Relaxed structures: P63/mmc Hf(0001) on P63/mmc Ho(0001)

9 cells of Hf(0001) on 7 of Ho(0001), with [2-1-10] along [5-4-10]; the film is strained by −0.4% and −0.4% in the plane and +0.1% along its normal. The learned potential PET-MAD placed the film on the substrate, for up to three pairs of terminations. DFT then relaxed up to 6 Å on each side of the interface, with the rest of the substrate held and the rest of the film rigid, and the same atoms of each slab alone.

The interface (Hf45Ho35), relaxed in r2SCAN+rVV10:
80
Lattice="-1.7974 9.3393 0 -7.1894 -6.2262 0 0 0 38.4" pbc="T T F"
Ho -7.189 -2.088 7.064
Ho -3.594 -2.088 7.064
Ho -5.392 1.025 7.064
Ho -1.797 1.025 7.064
Ho -7.189 4.138 7.064
Ho -3.594 4.138 7.064
Ho -1.797 7.251 7.064
Ho -7.189 -4.154 9.82
Ho -5.391 -1.041 9.82
Ho -1.797 -1.041 9.82
Ho -7.189 2.073 9.82
Ho -3.594 2.073 9.82
Ho -5.391 5.186 9.82
Ho -1.797 5.186 9.82
Ho -7.189 -2.075 12.694
Ho -3.595 -2.075 12.694
Ho -5.392 1.038 12.694
Ho -1.797 1.038 12.694
Ho -7.189 4.151 12.694
Ho -3.595 4.151 12.694
Ho -1.797 7.264 12.694
Ho -7.185 -4.124 15.459
Ho -1.783 -1.054 15.455
Ho -5.383 -1.022 15.473
Ho -7.215 2.094 15.472
Ho -3.628 2.066 15.453
Ho -5.396 5.185 15.503
Ho -1.805 5.168 15.482
Ho -1.793 1.029 18.111
Ho -3.544 -2.089 18.298
Ho -7.165 -2.047 18.333
Ho -5.433 1.015 18.319
Ho -3.602 4.1 18.302
Ho -7.204 4.176 18.313
Ho -1.75 7.226 18.314
Hf -7.193 -0.01 21.008
Hf -5.404 5.182 21
Hf -6.533 -3.212 21.145
Hf -4.756 2.17 21.137
Hf -3.107 7.245 21.133
Hf -4.235 -1.003 21.153
Hf -1.804 1.029 21.151
Hf -7.811 3.046 21.156
Hf -2.346 4.153 21.155
Hf -4.772 -2.78 23.548
Hf -7.745 -1.724 23.547
Hf -5.429 0.378 23.547
Hf -8.41 1.332 23.547
Hf -6 3.481 23.548
Hf -3.62 5.513 23.547
Hf -7.199 -4.86 23.558
Hf -2.408 -0.686 23.557
Hf -2.986 2.416 23.557
Hf -6.595 -3.112 26.082
Hf -4.199 -1.037 26.082
Hf -7.194 0.001 26.082
Hf -1.802 1.039 26.082
Hf -4.798 2.076 26.082
Hf -7.793 3.114 26.082
Hf -2.401 4.152 26.082
Hf -5.397 5.189 26.082
Hf -3 7.265 26.082
Hf -7.197 -4.847 28.647
Hf -4.801 -2.771 28.647
Hf -7.796 -1.734 28.647
Hf -2.404 -0.696 28.647
Hf -5.4 0.342 28.647
Hf -8.395 1.38 28.647
Hf -3.003 2.417 28.647
Hf -5.999 3.455 28.647
Hf -3.602 5.53 28.647
Hf -6.6 -3.122 31.072
Hf -4.204 -1.047 31.072
Hf -7.199 -0.009 31.072
Hf -1.807 1.029 31.072
Hf -4.803 2.066 31.072
Hf -7.798 3.104 31.072
Hf -2.406 4.142 31.072
Hf -5.402 5.179 31.072
Hf -3.005 7.255 31.072

The strained slab of P63/mmc Hf(0001) alone (Hf45), relaxed in r2SCAN+rVV10:
45
Lattice="-1.7974 9.3393 0 -7.1894 -6.2262 0 0 0 23.04" pbc="T T F"
Hf -6.605 -3.147 6.583
Hf -4.209 -1.07 6.583
Hf -7.204 -0.032 6.585
Hf -1.812 1.006 6.585
Hf -4.808 2.042 6.583
Hf -7.804 3.081 6.583
Hf -2.412 4.118 6.583
Hf -5.407 5.156 6.585
Hf -3.011 7.23 6.583
Hf -7.199 -4.861 8.953
Hf -4.803 -2.785 8.952
Hf -7.799 -1.749 8.952
Hf -2.407 -0.711 8.952
Hf -5.401 0.327 8.953
Hf -8.398 1.366 8.952
Hf -3.006 2.404 8.952
Hf -6.002 3.44 8.952
Hf -3.604 5.516 8.953
Hf -6.594 -3.115 11.52
Hf -4.198 -1.039 11.52
Hf -7.193 -0.002 11.52
Hf -1.801 1.036 11.52
Hf -4.797 2.074 11.52
Hf -7.792 3.111 11.52
Hf -2.4 4.149 11.52
Hf -5.396 5.187 11.52
Hf -2.999 7.262 11.52
Hf -7.196 -4.849 14.085
Hf -4.8 -2.774 14.085
Hf -7.795 -1.736 14.085
Hf -2.403 -0.699 14.085
Hf -5.399 0.339 14.085
Hf -8.394 1.377 14.085
Hf -3.002 2.414 14.085
Hf -5.998 3.452 14.085
Hf -3.602 5.528 14.085
Hf -6.599 -3.125 16.511
Hf -4.203 -1.05 16.511
Hf -7.198 -0.012 16.511
Hf -1.806 1.026 16.511
Hf -4.802 2.064 16.511
Hf -7.797 3.101 16.511
Hf -2.405 4.139 16.511
Hf -5.401 5.177 16.511
Hf -3.004 7.252 16.511
